Relaxed structures: P4/nmm SrHCl(001) on I4/mmm Rb2HgO2(001)

5 cells of SrHCl(001) on 5 of Rb2HgO2(001), with [1-20] along [2-10]; the film is strained by +0.1% and +0.1% in the plane and +0.0% along its normal. The learned potential PET-MAD placed the film on the substrate, for up to three pairs of terminations. DFT then relaxed up to 6 Å on each side of the interface, with the rest of the substrate held and the rest of the film rigid, and the same atoms of each slab alone.

The interface (30 Cl, 30 H, 15 Hg, 30 O, 30 Rb and 30 Sr atoms), relaxed in r2SCAN+rVV10:
165
Lattice="4.0872 8.1744 0 -8.1744 4.0872 0 0 0 56" pbc="T T F"
Rb -2.037 2.052 7.298
Rb -6.124 6.139 7.298
Rb -2.037 6.139 7.298
Rb 2.05 6.139 7.298
Rb -2.037 10.226 7.298
O -8.166 4.098 7.799
O -4.078 4.098 7.799
O 0.009 4.098 7.799
O -4.079 8.185 7.799
O 0.009 8.185 7.799
Hg 0.004 0.006 9.768
Hg -4.083 4.093 9.768
Hg 0.004 4.093 9.768
Hg -4.083 8.18 9.768
Hg 0.004 8.18 9.768
O 0 0 11.737
O -4.087 4.087 11.737
O 0 4.087 11.737
O -4.087 8.174 11.737
O 0 8.174 11.737
Rb -2.044 2.044 12.14
Rb -6.131 6.131 12.14
Rb -2.044 6.131 12.14
Rb 2.044 6.131 12.14
Rb -2.044 10.218 12.14
Rb 0 0 14.498
Rb -4.087 4.087 14.498
Rb 0 4.087 14.498
Rb -4.087 8.174 14.498
Rb 0 8.174 14.498
O -2.044 2.044 14.901
O -6.131 6.131 14.901
O -2.044 6.131 14.901
O 2.044 6.131 14.901
O -2.044 10.218 14.901
Hg -2.044 2.044 16.885
Hg -6.131 6.131 16.885
Hg -2.044 6.131 16.885
Hg 2.044 6.131 16.885
Hg -2.044 10.218 16.885
O -2.044 2.044 18.869
O -6.131 6.131 18.869
O -2.044 6.131 18.869
O 2.044 6.131 18.869
O -2.044 10.218 18.869
Rb 0 0 19.271
Rb -4.087 4.087 19.271
Rb 0 4.087 19.271
Rb -4.087 8.174 19.271
Rb 0 8.174 19.271
Rb -2.044 2.044 21.629
Rb -6.131 6.131 21.629
Rb -2.044 6.131 21.629
Rb 2.044 6.131 21.629
Rb -2.044 10.218 21.629
O -4.085 4.087 22.038
O -0.002 4.087 22.043
O -4.087 8.177 22.033
O 4.087 8.172 22.041
O 0 8.175 22.075
Hg -4.08 4.086 24.007
Hg -0.013 4.085 24.012
Hg -4.09 8.182 24.001
Hg -0.003 8.175 24.043
Hg -4.09 12.25 24.009
O -4.079 4.083 25.973
O -0.018 4.084 25.978
O -4.091 8.185 25.967
O -0.005 8.174 26.015
O 4.079 8.159 25.976
Rb -6.137 6.13 26.306
Rb -2.066 2.035 26.426
Rb -2.033 6.13 26.407
Rb 2.037 6.146 26.417
Rb -2.045 10.202 26.416
Cl -3.821 2.932 29.593
Cl -0.564 5.4 29.601
Cl 2.705 7.843 29.594
Cl -3.003 8.674 29.597
Cl -6.28 6.215 29.655
Sr -0.968 2.538 30.718
Sr -6.693 3.35 30.713
Sr 2.306 4.988 30.721
Sr -3.418 5.801 30.713
Sr -0.148 8.257 30.675
H 0.255 0.897 32.108
H -2.602 1.306 32.101
H 0.665 3.764 32.109
H -2.194 4.169 32.106
H -5.052 4.574 32.106
H 1.075 6.623 32.101
H -1.784 7.032 32.1
H -4.641 7.44 32.108
H -1.373 9.891 32.1
H -4.237 10.301 32.106
Sr -3.829 2.938 33.505
Sr -0.559 5.401 33.506
Sr -6.28 6.212 33.508
Sr 2.707 7.848 33.507
Sr -3.005 8.666 33.505
Cl -0.967 2.534 34.532
Cl -6.689 3.352 34.532
Cl 2.303 4.987 34.532
Cl -3.419 5.804 34.532
Cl -0.15 8.257 34.532
Cl -3.828 2.943 36.589
Cl -0.558 5.396 36.589
Cl -6.28 6.213 36.589
Cl 2.712 7.848 36.589
Cl -3.011 8.665 36.589
Sr -0.967 2.534 37.623
Sr -6.689 3.352 37.623
Sr 2.303 4.987 37.623
Sr -3.419 5.804 37.623
Sr -0.15 8.257 37.623
H 0.259 0.9 39.031
H -2.602 1.308 39.031
H 0.668 3.761 39.031
H -2.193 4.169 39.031
H -5.054 4.578 39.031
H 1.077 6.622 39.031
H -1.784 7.03 39.031
H -4.646 7.439 39.031
H -1.376 9.891 39.031
H -4.237 10.3 39.031
Sr -3.828 2.943 40.44
Sr -0.558 5.396 40.44
Sr -6.28 6.213 40.44
Sr 2.712 7.848 40.44
Sr -3.011 8.665 40.44
Cl -0.967 2.534 41.474
Cl -6.689 3.352 41.474
Cl 2.303 4.987 41.474
Cl -3.419 5.804 41.474
Cl -0.15 8.257 41.474
Cl -3.828 2.943 43.531
Cl -0.558 5.396 43.531
Cl -6.28 6.213 43.531
Cl 2.712 7.848 43.531
Cl -3.011 8.665 43.531
Sr -0.975 2.535 44.582
Sr -6.697 3.352 44.582
Sr 2.295 4.987 44.582
Sr -3.427 5.805 44.582
Sr -0.158 8.257 44.582
H 0.253 0.899 45.977
H -2.61 1.309 45.977
H 0.66 3.761 45.977
H -2.199 4.169 45.977
H -5.062 4.579 45.977
H 1.071 6.621 45.977
H -1.793 7.031 45.977
H -4.651 7.439 45.977
H -1.381 9.891 45.977
H -4.245 10.301 45.977
Sr -3.832 2.944 47.377
Sr -0.562 5.396 47.377
Sr -6.284 6.213 47.377
Sr 2.707 7.848 47.377
Sr -3.015 8.666 47.377
Cl -0.971 2.537 48.493
Cl -6.693 3.354 48.493
Cl 2.299 4.989 48.493
Cl -3.423 5.807 48.493
Cl -0.153 8.259 48.493

The strained slab of P4/nmm SrHCl(001) alone (30 Cl, 30 H and 30 Sr atoms), relaxed in r2SCAN+rVV10:
90
Lattice="4.0872 8.1744 0 -8.1744 4.0872 0 0 0 32" pbc="T T F"
Cl -3.826 2.943 6.536
Cl -0.556 5.396 6.536
Cl -6.278 6.213 6.536
Cl 2.714 7.848 6.536
Cl -3.008 8.665 6.536
Sr -0.966 2.534 7.651
Sr -6.688 3.352 7.651
Sr 2.304 4.987 7.651
Sr -3.418 5.804 7.651
Sr -0.148 8.256 7.651
H 0.258 0.897 9.053
H -2.603 1.305 9.053
H 0.667 3.757 9.053
H -2.195 4.167 9.053
H -5.056 4.574 9.053
H 1.075 6.619 9.053
H -1.786 7.027 9.053
H -4.647 7.437 9.053
H -1.377 9.889 9.053
H -4.238 10.296 9.053
Sr -3.827 2.94 10.451
Sr -0.557 5.392 10.451
Sr -6.279 6.21 10.451
Sr 2.713 7.845 10.451
Sr -3.009 8.662 10.451
Cl -0.966 2.53 11.502
Cl -6.688 3.347 11.502
Cl 2.304 4.982 11.502
Cl -3.418 5.8 11.502
Cl -0.148 8.252 11.502
Cl -3.827 2.939 13.559
Cl -0.557 5.391 13.559
Cl -6.279 6.208 13.559
Cl 2.713 7.843 13.559
Cl -3.009 8.661 13.559
Sr -0.966 2.53 14.593
Sr -6.688 3.347 14.593
Sr 2.304 4.982 14.593
Sr -3.418 5.8 14.593
Sr -0.148 8.252 14.593
H 0.26 0.895 16.002
H -2.601 1.304 16.002
H 0.669 3.756 16.002
H -2.192 4.165 16.002
H -5.053 4.574 16.002
H 1.078 6.617 16.002
H -1.783 7.026 16.002
H -4.644 7.435 16.002
H -1.375 9.887 16.002
H -4.236 10.296 16.002
Sr -3.827 2.939 17.41
Sr -0.557 5.391 17.41
Sr -6.279 6.208 17.41
Sr 2.713 7.843 17.41
Sr -3.009 8.661 17.41
Cl -0.966 2.53 18.445
Cl -6.688 3.347 18.445
Cl 2.304 4.982 18.445
Cl -3.418 5.8 18.445
Cl -0.148 8.252 18.445
Cl -3.827 2.939 20.501
Cl -0.557 5.391 20.501
Cl -6.279 6.208 20.501
Cl 2.713 7.843 20.501
Cl -3.009 8.661 20.501
Sr -0.974 2.531 21.552
Sr -6.696 3.348 21.552
Sr 2.296 4.983 21.552
Sr -3.426 5.8 21.552
Sr -0.156 8.253 21.552
H 0.255 0.895 22.948
H -2.609 1.304 22.947
H 0.661 3.757 22.947
H -2.198 4.165 22.948
H -5.061 4.574 22.947
H 1.072 6.617 22.948
H -1.791 7.026 22.947
H -4.65 7.434 22.948
H -1.38 9.887 22.948
H -4.244 10.296 22.947
Sr -3.831 2.939 24.348
Sr -0.561 5.391 24.348
Sr -6.283 6.209 24.348
Sr 2.709 7.844 24.348
Sr -3.013 8.661 24.348
Cl -0.969 2.532 25.464
Cl -6.691 3.35 25.464
Cl 2.3 4.985 25.464
Cl -3.422 5.802 25.464
Cl -0.152 8.254 25.464
